Relaxed crystal structures

CsCu2VSe4 (Ama2), relaxed in PBEsol:
{"group": "Ama2", "cell": {"a": 7.63, "b": 19.351, "c": 5.543}, "sites": [["Cs", "4b", 0.75, 0.185, 0.25], ["V", "4b", 0.25, 0.1023, 0.0065], ["Cu", "4a", 0, 0, -0.0055], ["Cu", "4b", 0.25, 0.1025, 0.5075], ["Se", "4b", 0.25, 0.0033, 0.2521], ["Se", "4b", 0.25, 0.1988, 0.2432], ["Se", "8c", 0.0017, 0.1041, 0.7672]]}

CsCu2Se3 (Cmcm), relaxed in r2SCAN:
{"group": "Cmcm", "cell": {"a": 9.784, "b": 11.571, "c": 5.681}, "sites": [["Cs", "4c", 0.5, 0.1557, 0.25], ["Cu", "8e", 0.3558, 0.5, 0], ["Se", "4c", 0.5, 0.6189, 0.25], ["Se", "8g", 0.2328, 0.3789, 0.25]]}

CsCu2Se3 (Cmcm), relaxed in r2SCAN:
{"group": "Cmcm", "cell": {"a": 7.326, "b": 15.669, "c": 5.616}, "sites": [["Cs", "4c", 0.5, 0.2233, 0.25], ["Cu", "8e", 0.319, 0.5, 0], ["Se", "4c", 0.5, 0.5978, 0.25], ["Se", "8g", 0.1642, 0.3995, 0.25]]}

CsCuMoSe4 (I-4), relaxed in r2SCAN:
{"group": "I-4", "cell": {"a": 8.688, "c": 5.558}, "sites": [["Cs", "2c", 0, 0.5, 0.25], ["Mo", "2a", 0, 0, 0], ["Cu", "2b", 0, 0, 0.5], ["Se", "8g", 0.1944, 0.1059, 0.2395]]}

Cs2Cu3V2Se8 (C2), relaxed in r2SCAN:
{"group": "C2", "cell": {"a": 19.674, "b": 5.612, "c": 7.774, "beta": 88.72}, "sites": [["Cs", "4c", 0.1832, 0.25, 0.7138], ["V", "4c", 0.108, -0.0047, 0.223], ["Cu", "2a", 0, -0.0006, 0], ["Cu", "4c", 0.1042, 0.4964, 0.2184], ["Se", "4c", 0.0113, 0.2243, 0.259], ["Se", "4c", 0.201, 0.2382, 0.197], ["Se", "4c", 0.1019, 0.7645, -0.0231], ["Se", "4c", 0.1145, 0.7578, 0.4579]]}

CsCu4Se4 (I4/m), relaxed in r2SCAN:
{"group": "I4/m", "cell": {"a": 9.967, "c": 4.067}, "sites": [["Cs", "2b", 0, 0, 0.5], ["Cu", "8h", 0.2983, 0.1442, 0], ["Se", "8h", 0.0977, 0.2888, 0]]}

CsCu2CrSe4 (Ama2), relaxed in r2SCAN:
{"group": "Ama2", "cell": {"a": 7.726, "b": 19.586, "c": 5.678}, "sites": [["Cs", "4b", 0.75, 0.1856, 0.25], ["Cr", "4b", 0.25, 0.1041, 0.0018], ["Cu", "4a", 0, 0, -0.0164], ["Cu", "4b", 0.25, 0.1012, 0.5028], ["Se", "4b", 0.25, 0.0055, 0.2364], ["Se", "4b", 0.25, 0.1968, 0.2435], ["Se", "8c", 0.0071, 0.104, 0.7647]]}

CsCu3Se3 (Pm-3n), relaxed in PBEsol:
{"group": "Pm-3n", "cell": {"a": 6.755}, "sites": [["Cs", "2a", 0, 0, 0], ["Cu", "6c", 0.25, 0, 0.5], ["Se", "6d", 0.25, 0.5, 0]]}

CsCuTiSe3 (Cmcm), relaxed in r2SCAN:
{"group": "Cmcm", "cell": {"a": 3.785, "b": 16.139, "c": 9.98}, "sites": [["Cs", "4c", 0, 0.7475, 0.25], ["Ti", "4a", 0, 0, 0], ["Cu", "4c", 0, 0.4663, 0.25], ["Se", "8f", 0, 0.3922, 0.0455], ["Se", "4c", 0, 0.0572, 0.25]]}

CsCuTiSe3 (Cmc21), relaxed in r2SCAN:
{"group": "Cmc2_1", "cell": {"a": 3.769, "b": 16.015, "c": 10.451}, "sites": [["Cs", "4a", 0, 0.7509, 0.25], ["Ti", "4a", 0, 0.0071, 0.0393], ["Cu", "4a", 0, 0.4666, 0.2492], ["Se", "4a", 0, 0.3954, 0.0507], ["Se", "4a", 0, 0.3954, 0.4514], ["Se", "4a", 0, 0.0611, 0.2515]]}

CsCuVSe3 (Cmc21), relaxed in r2SCAN:
{"group": "Cmc2_1", "cell": {"a": 3.756, "b": 15.984, "c": 10.539}, "sites": [["Cs", "4a", 0, 0.7553, 0.25], ["V", "4a", 0, 0.0104, 0.0447], ["Cu", "4a", 0, 0.4689, 0.2481], ["Se", "4a", 0, 0.4004, 0.0512], ["Se", "4a", 0, 0.4001, 0.4494], ["Se", "4a", 0, 0.0645, 0.248]]}

CsCuCrSe3 (Cmcm), relaxed in r2SCAN:
{"group": "Cmcm", "cell": {"a": 3.772, "b": 16.246, "c": 9.918}, "sites": [["Cs", "4c", 0, 0.751, 0.25], ["Cr", "4a", 0, 0, 0], ["Cu", "4c", 0, 0.4677, 0.25], ["Se", "8f", 0, 0.3958, 0.0437], ["Se", "4c", 0, 0.0586, 0.25]]}

CsCu2VSe4 (P21), relaxed in r2SCAN:
{"group": "P2_1", "cell": {"a": 5.617, "b": 7.704, "c": 10.292, "beta": 106.58}, "sites": [["Cs", "2a", 0.1967, 0.75, 0.3719], ["V", "2a", 0.8442, 0.2495, 0.2011], ["Cu", "2a", 0.3406, 0.2528, 0.1948], ["Cu", "2a", 0.7192, 0.0089, -0.0067], ["Se", "2a", -0.0323, 0.2673, 0.0046], ["Se", "2a", 0.1795, 0.2444, 0.3882], ["Se", "2a", 0.6065, 0.0038, 0.198], ["Se", "2a", 0.6181, 0.4978, 0.2123]]}

CsCu2VSe4 (Pma2), relaxed in r2SCAN:
{"group": "Pma2", "cell": {"a": 7.717, "b": 11.152, "c": 5.604}, "sites": [["Cs", "2c", 0.75, 0.3196, 0.255], ["V", "2c", 0.25, 0.1822, -0.0038], ["Cu", "2a", 0, 0, -0.0171], ["Cu", "2c", 0.25, 0.1829, 0.4967], ["Se", "2c", 0.25, 0.01, 0.2388], ["Se", "2c", 0.25, 0.3498, 0.23], ["Se", "4d", 0.004, 0.1826, 0.7591]]}
